Relaxed crystal structures

TmAgSe2 (P212121), relaxed in r2SCAN:
{"group": "P2_12_12_1", "cell": {"a": 4.16, "b": 6.807, "c": 13.632}, "sites": [["Ag", "4a", 0.0143, 0.2078, 0.3756], ["Tm", "4a", 0.2275, 0.7102, 0.3717], ["Se", "4a", 0.2268, 0.5849, 0.726], ["Se", "4a", 0.2321, 0.9855, 0.5275]]}

LaCuTe2 (P21/c), relaxed in r2SCAN:
{"group": "P2_1/c", "cell": {"a": 7.28, "b": 8.115, "c": 7.724, "beta": 95.89}, "sites": [["La", "4e", 0.3074, 0.0489, 0.1981], ["Cu", "4e", 0.0619, 0.6503, 0.0485], ["Te", "4e", 0.0958, 0.3872, 0.2759], ["Te", "4e", 0.5916, 0.28, -0.0038]]}

AcCuTe2 (P21/c), relaxed in r2SCAN:
{"group": "P2_1/c", "cell": {"a": 7.456, "b": 8.328, "c": 7.863, "beta": 96.32}, "sites": [["Ac", "4e", 0.3094, 0.0519, 0.1965], ["Cu", "4e", 0.0591, 0.6501, 0.0502], ["Te", "4e", 0.0929, 0.3868, 0.2718], ["Te", "4e", 0.5994, 0.2813, -0.0039]]}

YCuTe2 (Pnma), relaxed in r2SCAN:
{"group": "Pnma", "cell": {"a": 15.021, "b": 4.342, "c": 6.975}, "sites": [["Y", "4c", 0.3751, 0.25, 0.5113], ["Cu", "4c", 0.5492, 0.25, 0.1562], ["Te", "4c", 0.7119, 0.25, 0.2625], ["Te", "4c", 0.5452, 0.25, 0.7666]]}

YAgTe2 (P3m1), relaxed in r2SCAN:
{"group": "P3m1", "cell": {"a": 4.488, "c": 7.328}, "sites": [["Y", "1a", 0, 0, 0], ["Te", "1b", "1/3", "2/3", 0.2209], ["Te", "1c", "2/3", "1/3", 0.7539], ["Ag", "1b", "1/3", "2/3", 0.5963]]}

YAuTe2 (P3m1), relaxed in r2SCAN:
{"group": "P3m1", "cell": {"a": 4.522, "c": 6.985}, "sites": [["Y", "1a", 0, 0, 0], ["Te", "1b", "1/3", "2/3", 0.2313], ["Te", "1c", "2/3", "1/3", 0.7444], ["Au", "1b", "1/3", "2/3", 0.6275]]}

LuAgTe2 (P3m1), relaxed in r2SCAN:
{"group": "P3m1", "cell": {"a": 4.402, "c": 7.404}, "sites": [["Lu", "1a", 0, 0, 0], ["Te", "1b", "1/3", "2/3", 0.2158], ["Te", "1c", "2/3", "1/3", 0.7599], ["Ag", "1b", "1/3", "2/3", 0.5851]]}

YAgTe2 (P212121), relaxed in r2SCAN:
{"group": "P2_12_12_1", "cell": {"a": 4.588, "b": 7.152, "c": 14.658}, "sites": [["Ag", "4a", 0.0128, 0.2087, 0.3658], ["Y", "4a", 0.2138, 0.7051, 0.3763], ["Te", "4a", 0.216, 0.586, 0.724], ["Te", "4a", 0.221, 1.0069, 0.5258]]}
